Relaxed surfaces of LaBi2O4I (P4/mmm)

Miller indices refer to the conventional cell with roughly a = 4.0 Å, c = 9.5 Å. A slab's termination, or an adsorbate's site, needn't be the most stable one. Unless it was free, the lattice is the bulk crystal's, which may come from another functional.

A (100) slab (6 Bi, 3 I, 3 La and 12 O atoms), relaxed in r2SCAN+rVV10:
24
Lattice="3.9551 0 0 0 9.4769 0 0 0 27.5052" pbc="T T F"
O 0 7.939 7.699
Bi 1.978 6.882 7.927
I 0 4.627 9.403
La 0 9.431 9.738
O 1.978 7.81 9.766
O 1.978 1.214 9.896
Bi 1.978 2.466 11.616
O 0 7.958 11.721
O 0 1.46 11.767
Bi 1.978 6.87 11.864
O 1.978 7.967 13.747
La 0 0 13.753
O 1.978 1.51 13.758
I 0 4.738 13.753
Bi 1.978 2.607 15.642
O 0 8.017 15.738
O 0 1.519 15.784
Bi 1.978 7.011 15.889
O 1.978 8.263 17.609
O 1.978 1.667 17.739
La 0 0.046 17.767
I 0 4.85 18.102
Bi 1.978 2.595 19.578
O 0 1.538 19.806

A (100) slab (10 Bi, 5 I, 5 La and 20 O atoms), relaxed in r2SCAN+rVV10 with the first 12 atoms held:
40
Lattice="3.9551 0 0 0 9.4769 0 0 0 35.4153" pbc="T T F"
O 0 1.494 15.73
Bi 1.978 2.536 15.73
Bi 1.978 6.941 15.73
O 0 7.983 15.73
La 0 0 17.708
O 1.978 1.494 17.708
I 0 4.738 17.708
O 1.978 7.983 17.708
O 0 1.494 19.685
Bi 1.978 2.536 19.685
Bi 1.978 6.941 19.685
O 0 7.983 19.685
O 0 7.98 7.647
Bi 1.978 6.921 7.87
I 0 4.67 9.361
O 1.978 7.847 9.712
La 0 9.476 9.695
O 1.978 1.245 9.879
Bi 1.978 2.482 11.624
O 0 1.477 11.74
O 0 7.983 11.669
Bi 1.978 6.887 11.782
La 0 0.031 13.703
O 1.978 1.501 13.727
I 0 4.753 13.685
O 1.978 7.964 13.702
O 1.978 1.512 21.713
I 0 4.723 21.731
O 1.978 7.976 21.688
La 0 9.446 21.712
Bi 1.978 2.589 23.634
O 0 1.494 23.746
O 0 7.999 23.676
Bi 1.978 6.995 23.791
O 1.978 8.231 25.536
La 0 0.001 25.721
O 1.978 1.63 25.704
I 0 4.807 26.054
Bi 1.978 2.556 27.545
O 0 1.497 27.768
